Relaxed structures: Mn5B3

In Mn5B3, one B atom in 12 (10-fold site) was replaced by C or P. All runs used one cell of 32 atoms, in which the atoms and the lattice relaxed.

Mn5B3 (Fmmm), spin-polarized, relaxed in PBEsol:
{"group": "Fmmm", "cell": {"a": 7.491, "b": 7.492, "c": 9.844}, "sites": [["B", "8f", 0.25, 0.25, 0.25], ["B", "8g", 0.1216, 0, 0], ["B", "8h", 0, 0.1215, 0.5], ["Mn", "8e", 0.25, 0.25, 0], ["Mn", "16m", 0, 0.168, 0.1465], ["Mn", "16n", 0.168, 0, 0.3535]]}

C substituting for B (10-fold site) in Mn5B3 (Fmmm), 1 in 12, spin-polarized, relaxed in PBEsol:
{"group": "C222", "cell": {"a": 7.447, "b": 9.909, "c": 7.447}, "sites": [["B", "2a", 0, 0, 0], ["B", "2c", 0, 0.5, 0.5], ["B", "2d", 0, 0, 0.5], ["B", "4k", 0.25, 0.25, 0.6293], ["B", "4k", 0.25, 0.25, 0.8721], ["B", "8l", 0.1288, 0.2487, 0.2496], ["C", "2b", 0, 0.5, 0], ["Mn", "4g", 0, 0.2425, 0], ["Mn", "4h", 0, 0.2511, 0.5], ["Mn", "8l", 0.0806, 0.397, 0.7549], ["Mn", "8l", 0.0825, 0.1025, 0.7487], ["Mn", "8l", 0.2434, 0.3979, 0.0813], ["Mn", "8l", 0.2498, 0.3967, 0.4182]]}

P substituting for B (10-fold site) in Mn5B3 (Fmmm), 1 in 12, spin-polarized, relaxed in PBEsol:
{"group": "C222", "cell": {"a": 7.537, "b": 9.909, "c": 7.537}, "sites": [["B", "2a", 0, 0, 0], ["B", "2c", 0, 0.5, 0.5], ["B", "2d", 0, 0, 0.5], ["B", "4k", 0.25, 0.25, 0.627], ["B", "4k", 0.25, 0.25, 0.8703], ["B", "8l", 0.1284, 0.2507, 0.2518], ["Mn", "4g", 0, 0.2508, 0], ["Mn", "4h", 0, 0.2476, 0.5], ["Mn", "8l", 0.0814, 0.1037, 0.7502], ["Mn", "8l", 0.0839, 0.3939, 0.7419], ["Mn", "8l", 0.2418, 0.1061, 0.0844], ["Mn", "8l", 0.2499, 0.3964, 0.4188], ["P", "2b", 0, 0.5, 0]]}
